Relaxed surfaces of AlZn2 (I4/mmm)

Miller indices refer to the conventional cell with roughly a = 2.8 Å, c = 34.9 Å. A slab's termination, or an adsorbate's site, needn't be the most stable one. Unless it was free, the lattice is the bulk crystal's, which may come from another functional.

A (109) slab (12 Al and 24 Zn atoms), relaxed in RPBE:
36
Lattice="2.8436 0 0 -1.4218 22.0936 0 0 0 20.9451" pbc="T T F"
Zn -0.002 11.546 6.773
Al 1.419 9.072 6.91
Zn 1.422 13.95 6.853
Zn 0.001 16.328 6.912
Zn 0.005 21.266 6.892
Zn 0.007 1.579 6.953
Zn 1.425 3.968 6.99
Al -0.003 6.493 6.996
Al 1.424 18.803 7.003
Zn 0.001 9.933 9.222
Zn 1.42 12.318 9.233
Al -0.001 4.805 9.335
Al 1.417 7.436 9.274
Zn -0.001 14.696 9.304
Al 1.423 17.16 9.318
Zn 0.003 19.616 9.327
Zn 1.426 21.995 9.338
Zn 1.423 2.28 9.391
Al 1.423 5.76 11.61
Zn -0.002 8.285 11.554
Zn 1.418 10.664 11.607
Zn -0.003 13.042 11.619
Al 1.42 15.499 11.627
Zn 0.001 17.963 11.641
Zn 1.421 0.632 11.723
Al 0.005 3.13 11.671
Zn 1.424 20.341 11.712
Al 1.425 4.072 13.949
Al 1.419 13.856 13.942
Al 0.003 1.493 14.035
Zn -0.003 6.598 13.955
Zn 1.414 8.986 13.992
Zn -0.001 16.33 14.033
Zn -0.005 11.393 14.053
Zn 1.422 18.709 14.092
Zn 0.002 21.113 14.172

A (109) slab with Cl added as an adsorbate (36 Al, 1 Cl and 72 Zn atoms), relaxed in RPBE with the first 54 atoms held:
109
Lattice="8.5307 0 0 -1.4218 22.0936 0 0 0 20.9451" pbc="T T F"
Zn -0.002 11.546 5.523
Zn 2.841 11.546 5.523
Zn 5.685 11.546 5.523
Zn 1.422 13.95 5.603
Zn 4.265 13.95 5.603
Zn 7.109 13.95 5.603
Zn 0.005 21.266 5.642
Zn 2.848 21.266 5.642
Zn 5.692 21.266 5.642
Zn 0.007 1.579 5.703
Zn 2.851 1.579 5.703
Zn 5.695 1.579 5.703
Zn 1.425 3.968 5.74
Zn 4.268 3.968 5.74
Zn 7.112 3.968 5.74
Al -0.003 6.493 5.746
Al 2.84 6.493 5.746
Al 5.684 6.493 5.746
Al 1.419 9.072 5.66
Al 4.262 9.072 5.66
Al 7.106 9.072 5.66
Zn 0.001 16.328 5.662
Zn 2.844 16.328 5.662
Zn 5.688 16.328 5.662
Al 1.424 18.803 5.753
Al 4.268 18.803 5.753
Al 7.111 18.803 5.753
Al 1.417 7.436 8.024
Al 4.261 7.436 8.024
Al 7.104 7.436 8.024
Zn 0.001 9.933 7.972
Zn 2.844 9.933 7.972
Zn 5.688 9.933 7.972
Zn 1.42 12.318 7.983
Zn 4.263 12.318 7.983
Zn 7.107 12.318 7.983
Zn 1.423 2.28 8.141
Zn 4.267 2.28 8.141
Zn 7.111 2.28 8.141
Al -0.001 4.805 8.085
Al 2.843 4.805 8.085
Al 5.686 4.805 8.085
Zn -0.001 14.696 8.054
Zn 2.842 14.696 8.054
Zn 5.686 14.696 8.054
Al 1.423 17.16 8.068
Al 4.267 17.16 8.068
Al 7.11 17.16 8.068
Zn 0.003 19.616 8.077
Zn 2.847 19.616 8.077
Zn 5.69 19.616 8.077
Zn 1.426 21.995 8.088
Zn 4.269 21.995 8.088
Zn 7.113 21.995 8.088
Zn 0 8.264 10.302
Zn 2.838 8.257 10.306
Zn 5.69 8.258 10.304
Zn 1.419 10.634 10.34
Zn 4.263 10.629 10.337
Zn 7.107 10.633 10.337
Zn -0.002 13.011 10.349
Zn 4.262 0.672 10.434
Al -0.001 3.111 10.428
Al 2.832 3.147 10.388
Al 5.694 3.145 10.389
Al 1.418 5.782 10.358
Al 4.265 5.786 10.356
Al 7.113 5.781 10.359
Zn 2.842 13.009 10.35
Zn 5.686 13.008 10.351
Al 1.424 15.469 10.365
Al 4.267 15.47 10.365
Al 7.109 15.469 10.365
Zn 0.005 17.985 10.362
Zn 2.851 17.99 10.366
Zn 5.693 17.985 10.363
Zn 1.415 20.392 10.429
Zn 4.277 20.394 10.43
Zn 7.109 20.387 10.421
Zn 1.38 0.687 10.478
Zn 7.145 0.686 10.478
Al 2.819 1.558 12.726
Al 5.698 1.555 12.726
Al 1.419 4.109 12.677
Al 4.264 4.115 12.67
Al 7.109 4.106 12.677
Zn -0.001 6.613 12.678
Zn 2.839 6.601 12.687
Zn 5.688 6.601 12.685
Zn 1.419 8.966 12.75
Zn 4.262 8.959 12.748
Zn 7.106 8.966 12.748
Al 1.424 13.845 12.658
Al 4.266 13.847 12.657
Al 7.111 13.849 12.658
Zn 0.005 16.343 12.721
Zn 2.849 16.346 12.722
Zn 5.691 16.342 12.724
Zn -0.002 11.369 12.775
Zn 2.842 11.367 12.78
Zn 5.682 11.367 12.774
Zn 1.416 18.757 12.81
Zn 4.271 18.761 12.814
Zn 7.107 18.751 12.81
Zn -0.034 21.188 12.862
Zn 2.836 21.154 12.865
Zn 5.704 21.187 12.868
Al -0.008 1.624 13.407
Cl -0.005 1.637 15.603

A (109) slab with Cl added as an adsorbate (36 Al, 1 Cl and 72 Zn atoms), relaxed in RPBE with the first 54 atoms held:
109
Lattice="8.5307 0 0 -1.4218 22.0936 0 0 0 20.9451" pbc="T T F"
Zn -0.002 11.546 5.523
Zn 2.841 11.546 5.523
Zn 5.685 11.546 5.523
Zn 1.422 13.95 5.603
Zn 4.265 13.95 5.603
Zn 7.109 13.95 5.603
Zn 0.005 21.266 5.642
Zn 2.848 21.266 5.642
Zn 5.692 21.266 5.642
Zn 0.007 1.579 5.703
Zn 2.851 1.579 5.703
Zn 5.695 1.579 5.703
Zn 1.425 3.968 5.74
Zn 4.268 3.968 5.74
Zn 7.112 3.968 5.74
Al -0.003 6.493 5.746
Al 2.84 6.493 5.746
Al 5.684 6.493 5.746
Al 1.419 9.072 5.66
Al 4.262 9.072 5.66
Al 7.106 9.072 5.66
Zn 0.001 16.328 5.662
Zn 2.844 16.328 5.662
Zn 5.688 16.328 5.662
Al 1.424 18.803 5.753
Al 4.268 18.803 5.753
Al 7.111 18.803 5.753
Al 1.417 7.436 8.024
Al 4.261 7.436 8.024
Al 7.104 7.436 8.024
Zn 0.001 9.933 7.972
Zn 2.844 9.933 7.972
Zn 5.688 9.933 7.972
Zn 1.42 12.318 7.983
Zn 4.263 12.318 7.983
Zn 7.107 12.318 7.983
Zn 1.423 2.28 8.141
Zn 4.267 2.28 8.141
Zn 7.111 2.28 8.141
Al -0.001 4.805 8.085
Al 2.843 4.805 8.085
Al 5.686 4.805 8.085
Zn -0.001 14.696 8.054
Zn 2.842 14.696 8.054
Zn 5.686 14.696 8.054
Al 1.423 17.16 8.068
Al 4.267 17.16 8.068
Al 7.11 17.16 8.068
Zn 0.003 19.616 8.077
Zn 2.847 19.616 8.077
Zn 5.69 19.616 8.077
Zn 1.426 21.995 8.088
Zn 4.269 21.995 8.088
Zn 7.113 21.995 8.088
Zn 0.016 8.26 10.299
Zn 2.843 8.308 10.255
Zn 5.667 8.259 10.297
Zn 7.105 10.625 10.341
Zn 1.412 10.663 10.325
Zn 4.27 10.661 10.322
Zn -0.005 13.015 10.347
Zn 2.843 13.027 10.344
Zn 5.687 13.019 10.345
Zn 1.421 0.674 10.417
Zn 4.262 0.672 10.419
Zn 7.11 0.666 10.438
Al 0 3.144 10.393
Al 5.683 3.144 10.393
Al 1.424 5.756 10.395
Al 4.262 5.757 10.397
Al 7.106 5.788 10.362
Al 1.421 15.471 10.364
Al 4.267 15.479 10.364
Al 7.11 15.474 10.366
Zn 0.009 17.976 10.364
Zn 2.85 17.973 10.367
Zn 5.694 17.989 10.365
Zn 1.425 20.374 10.42
Zn 4.267 20.378 10.422
Zn 7.118 20.38 10.418
Al 2.841 3.188 10.503
Zn 2.843 6.793 12.543
Al 2.838 1.435 12.689
Al 0.004 1.528 12.731
Al 5.673 1.526 12.73
Al 7.103 4.121 12.697
Zn 0.02 6.602 12.669
Zn 5.662 6.601 12.674
Zn 1.385 9.039 12.734
Zn 4.296 9.04 12.729
Zn 7.105 8.955 12.743
Al 1.423 13.861 12.659
Al 4.268 13.867 12.657
Al 7.113 13.855 12.657
Zn 0.008 16.337 12.73
Zn 2.847 16.34 12.737
Zn 5.694 16.339 12.727
Al 1.363 4.073 12.805
Al 4.311 4.074 12.811
Zn -0.015 11.396 12.778
Zn 2.842 11.41 12.762
Zn 5.697 11.397 12.772
Zn 1.423 18.732 12.82
Zn 4.266 18.732 12.815
Zn 7.113 18.734 12.808
Zn -0.015 21.12 12.864
Zn 2.85 21.117 12.86
Zn 5.684 21.146 12.861
Cl 2.838 4.355 14.794

A (109) slab (36 Al and 72 Zn atoms), relaxed in RPBE with the first 54 atoms held:
108
Lattice="8.5307 0 0 -1.4218 22.0936 0 0 0 20.9451" pbc="T T F"
Zn -0.002 11.546 5.523
Zn 2.841 11.546 5.523
Zn 5.685 11.546 5.523
Zn 1.422 13.95 5.603
Zn 4.265 13.95 5.603
Zn 7.109 13.95 5.603
Zn 0.005 21.266 5.642
Zn 2.848 21.266 5.642
Zn 5.692 21.266 5.642
Zn 0.007 1.579 5.703
Zn 2.851 1.579 5.703
Zn 5.695 1.579 5.703
Zn 1.425 3.968 5.74
Zn 4.268 3.968 5.74
Zn 7.112 3.968 5.74
Al -0.003 6.493 5.746
Al 2.84 6.493 5.746
Al 5.684 6.493 5.746
Al 1.419 9.072 5.66
Al 4.262 9.072 5.66
Al 7.106 9.072 5.66
Zn 0.001 16.328 5.662
Zn 2.844 16.328 5.662
Zn 5.688 16.328 5.662
Al 1.424 18.803 5.753
Al 4.268 18.803 5.753
Al 7.111 18.803 5.753
Al 1.417 7.436 8.024
Al 4.261 7.436 8.024
Al 7.104 7.436 8.024
Zn 0.001 9.933 7.972
Zn 2.844 9.933 7.972
Zn 5.688 9.933 7.972
Zn 1.42 12.318 7.983
Zn 4.263 12.318 7.983
Zn 7.107 12.318 7.983
Zn 1.423 2.28 8.141
Zn 4.267 2.28 8.141
Zn 7.111 2.28 8.141
Al -0.001 4.805 8.085
Al 2.843 4.805 8.085
Al 5.686 4.805 8.085
Zn -0.001 14.696 8.054
Zn 2.842 14.696 8.054
Zn 5.686 14.696 8.054
Al 1.423 17.16 8.068
Al 4.267 17.16 8.068
Al 7.11 17.16 8.068
Zn 0.003 19.616 8.077
Zn 2.847 19.616 8.077
Zn 5.69 19.616 8.077
Zn 1.426 21.995 8.088
Zn 4.269 21.995 8.088
Zn 7.113 21.995 8.088
Zn -0.001 8.262 10.303
Zn 2.842 8.263 10.303
Zn 5.686 8.263 10.303
Zn 1.419 10.632 10.334
Zn 4.262 10.632 10.334
Zn 7.106 10.632 10.334
Zn -0.002 13.006 10.348
Zn 2.841 13.006 10.348
Zn 5.685 13.006 10.348
Zn 1.418 0.67 10.44
Zn 4.261 0.669 10.439
Zn 7.105 0.67 10.44
Al 2.84 3.149 10.396
Al 5.683 3.149 10.396
Al -0.004 3.15 10.395
Al 1.421 5.789 10.354
Al 4.265 5.788 10.354
Al 7.108 5.789 10.354
Al 1.423 15.465 10.366
Al 4.266 15.465 10.366
Al 7.11 15.465 10.366
Zn 0.006 17.978 10.364
Zn 2.85 17.978 10.364
Zn 5.694 17.978 10.364
Zn 1.423 20.377 10.422
Zn 4.269 20.377 10.422
Zn 7.111 20.377 10.422
Al -0.01 1.548 12.739
Al 2.833 1.546 12.741
Al 5.677 1.546 12.741
Al 1.418 4.119 12.683
Al 4.261 4.118 12.682
Al 7.105 4.119 12.683
Zn -0.001 6.603 12.679
Zn 2.842 6.603 12.679
Zn 5.686 6.603 12.679
Zn 1.418 8.962 12.746
Zn 4.262 8.962 12.746
Zn 7.106 8.962 12.746
Al 1.423 13.84 12.657
Al 4.266 13.84 12.658
Al 7.11 13.84 12.657
Zn 0.004 16.332 12.727
Zn 2.848 16.331 12.728
Zn 5.691 16.332 12.727
Zn -0.003 11.363 12.772
Zn 2.84 11.362 12.772
Zn 5.684 11.362 12.772
Zn 1.421 18.735 12.815
Zn 4.264 18.735 12.815
Zn 7.108 18.735 12.815
Zn -0.009 21.145 12.865
Zn 2.835 21.144 12.864
Zn 5.68 21.145 12.865

A (109) slab with OH added as an adsorbate (36 Al, 1 H, 1 O and 72 Zn atoms), relaxed in RPBE with the first 54 atoms held:
110
Lattice="8.5307 0 0 -1.4218 22.0936 0 0 0 20.9451" pbc="T T F"
Zn -0.002 11.546 5.523
Zn 2.841 11.546 5.523
Zn 5.685 11.546 5.523
Zn 1.422 13.95 5.603
Zn 4.265 13.95 5.603
Zn 7.109 13.95 5.603
Zn 0.005 21.266 5.642
Zn 2.848 21.266 5.642
Zn 5.692 21.266 5.642
Zn 0.007 1.579 5.703
Zn 2.851 1.579 5.703
Zn 5.695 1.579 5.703
Zn 1.425 3.968 5.74
Zn 4.268 3.968 5.74
Zn 7.112 3.968 5.74
Al -0.003 6.493 5.746
Al 2.84 6.493 5.746
Al 5.684 6.493 5.746
Al 1.419 9.072 5.66
Al 4.262 9.072 5.66
Al 7.106 9.072 5.66
Zn 0.001 16.328 5.662
Zn 2.844 16.328 5.662
Zn 5.688 16.328 5.662
Al 1.424 18.803 5.753
Al 4.268 18.803 5.753
Al 7.111 18.803 5.753
Al 1.417 7.436 8.024
Al 4.261 7.436 8.024
Al 7.104 7.436 8.024
Zn 0.001 9.933 7.972
Zn 2.844 9.933 7.972
Zn 5.688 9.933 7.972
Zn 1.42 12.318 7.983
Zn 4.263 12.318 7.983
Zn 7.107 12.318 7.983
Zn 1.423 2.28 8.141
Zn 4.267 2.28 8.141
Zn 7.111 2.28 8.141
Al -0.001 4.805 8.085
Al 2.843 4.805 8.085
Al 5.686 4.805 8.085
Zn -0.001 14.696 8.054
Zn 2.842 14.696 8.054
Zn 5.686 14.696 8.054
Al 1.423 17.16 8.068
Al 4.267 17.16 8.068
Al 7.11 17.16 8.068
Zn 0.003 19.616 8.077
Zn 2.847 19.616 8.077
Zn 5.69 19.616 8.077
Zn 1.426 21.995 8.088
Zn 4.269 21.995 8.088
Zn 7.113 21.995 8.088
Al 1.42 5.783 10.313
Al 4.26 5.83 10.297
Al 7.105 5.787 10.313
Zn 0.001 8.243 10.288
Zn 2.836 8.258 10.285
Zn 5.69 8.263 10.286
Zn 1.414 10.602 10.329
Zn 4.265 10.6 10.33
Zn 7.109 10.609 10.334
Zn 2.84 12.948 10.318
Zn -0.007 12.965 10.319
Zn 5.691 12.959 10.322
Zn 2.852 17.898 10.304
Zn 4.265 0.639 10.375
Al 1.43 15.409 10.37
Al 4.265 15.407 10.369
Al 7.109 15.418 10.352
Zn -0.019 17.894 10.45
Zn 1.439 20.248 10.418
Zn 4.259 20.258 10.417
Zn 7.108 20.308 10.351
Zn 1.395 0.577 10.476
Zn 7.125 0.575 10.49
Al 2.848 3.178 10.481
Al 5.682 3.168 10.483
Zn 5.72 17.895 10.45
Al 0.001 3.071 10.568
Al 1.421 13.631 12.628
Al 4.274 13.627 12.627
Al 7.112 13.677 12.634
Al 1.448 4.451 12.716
Al 4.277 4.493 12.691
Al 7.105 4.45 12.713
Zn 0.006 6.761 12.654
Zn 2.841 6.776 12.665
Zn 5.696 6.778 12.666
Zn 1.418 9.028 12.749
Zn 4.266 9.027 12.745
Zn 5.738 16.083 12.747
Zn 1.516 21.692 12.705
Zn 4.108 21.696 12.737
Zn 7.116 9.021 12.759
Zn -0.013 11.307 12.822
Zn 2.846 11.306 12.802
Zn 5.7 11.302 12.808
Zn -0.029 16.077 12.75
Zn 1.581 18.159 12.783
Zn 4.15 18.157 12.776
Zn -0.22 19.851 12.785
Zn 5.891 19.944 12.797
Al 1.464 1.826 12.883
Al 7.017 1.817 12.902
Al 4.234 1.878 12.853
Zn 2.859 15.877 12.857
O -0.015 1.268 13.938
H -0.012 0.302 14.109

A (109) slab with OH added as an adsorbate (36 Al, 1 H, 1 O and 72 Zn atoms), relaxed in RPBE with the first 54 atoms held:
110
Lattice="8.5307 0 0 -1.4218 22.0936 0 0 0 20.9451" pbc="T T F"
Zn -0.002 11.546 5.523
Zn 2.841 11.546 5.523
Zn 5.685 11.546 5.523
Zn 1.422 13.95 5.603
Zn 4.265 13.95 5.603
Zn 7.109 13.95 5.603
Zn 0.005 21.266 5.642
Zn 2.848 21.266 5.642
Zn 5.692 21.266 5.642
Zn 0.007 1.579 5.703
Zn 2.851 1.579 5.703
Zn 5.695 1.579 5.703
Zn 1.425 3.968 5.74
Zn 4.268 3.968 5.74
Zn 7.112 3.968 5.74
Al -0.003 6.493 5.746
Al 2.84 6.493 5.746
Al 5.684 6.493 5.746
Al 1.419 9.072 5.66
Al 4.262 9.072 5.66
Al 7.106 9.072 5.66
Zn 0.001 16.328 5.662
Zn 2.844 16.328 5.662
Zn 5.688 16.328 5.662
Al 1.424 18.803 5.753
Al 4.268 18.803 5.753
Al 7.111 18.803 5.753
Al 1.417 7.436 8.024
Al 4.261 7.436 8.024
Al 7.104 7.436 8.024
Zn 0.001 9.933 7.972
Zn 2.844 9.933 7.972
Zn 5.688 9.933 7.972
Zn 1.42 12.318 7.983
Zn 4.263 12.318 7.983
Zn 7.107 12.318 7.983
Zn 1.423 2.28 8.141
Zn 4.267 2.28 8.141
Zn 7.111 2.28 8.141
Al -0.001 4.805 8.085
Al 2.843 4.805 8.085
Al 5.686 4.805 8.085
Zn -0.001 14.696 8.054
Zn 2.842 14.696 8.054
Zn 5.686 14.696 8.054
Al 1.423 17.16 8.068
Al 4.267 17.16 8.068
Al 7.11 17.16 8.068
Zn 0.003 19.616 8.077
Zn 2.847 19.616 8.077
Zn 5.69 19.616 8.077
Zn 1.426 21.995 8.088
Zn 4.269 21.995 8.088
Zn 7.113 21.995 8.088
Al 4.266 5.863 10.303
Zn -0.003 8.26 10.305
Zn 2.835 8.304 10.289
Zn 5.695 8.304 10.289
Zn 1.415 10.645 10.332
Zn 4.263 10.662 10.319
Zn 7.11 10.653 10.332
Zn 0.001 13.012 10.345
Zn 2.844 13.017 10.342
Zn 5.683 13.022 10.343
Zn 1.402 0.652 10.406
Zn 7.132 0.657 10.409
Al -0.005 3.155 10.399
Al 1.43 5.778 10.363
Al 7.097 5.779 10.363
Al 1.423 15.468 10.361
Al 4.267 15.47 10.362
Al 7.11 15.47 10.36
Zn 0.002 17.974 10.364
Zn 2.851 17.968 10.364
Zn 5.701 17.973 10.366
Zn 1.413 20.365 10.383
Zn 4.284 20.366 10.388
Zn 7.115 20.376 10.45
Al 2.855 3.134 10.453
Al 5.671 3.141 10.453
Zn 4.266 0.673 10.589
Al 4.265 4.437 12.609
Al -0.002 1.549 12.742
Al 1.432 4.131 12.688
Al 7.092 4.137 12.688
Zn -0.001 6.626 12.685
Zn 2.809 6.746 12.657
Zn 5.721 6.747 12.658
Zn 1.4 9.033 12.742
Zn 7.127 9.035 12.747
Zn 4.263 9.059 12.725
Al 1.43 13.856 12.651
Al 4.268 13.867 12.653
Al 7.11 13.859 12.651
Zn 0.005 16.329 12.716
Zn 2.85 16.322 12.736
Zn 5.695 16.33 12.731
Zn 2.835 20.976 12.745
Al 2.767 1.47 12.795
Al 5.755 1.493 12.793
Zn -0.002 11.413 12.774
Zn 2.841 11.414 12.772
Zn 5.687 11.417 12.776
Zn 1.404 18.683 12.811
Zn 4.285 18.688 12.817
Zn 7.111 18.749 12.825
Zn 0.026 21.126 12.884
Zn 5.658 21.13 12.887
O 4.258 1.864 13.999
H 4.261 1.441 14.879
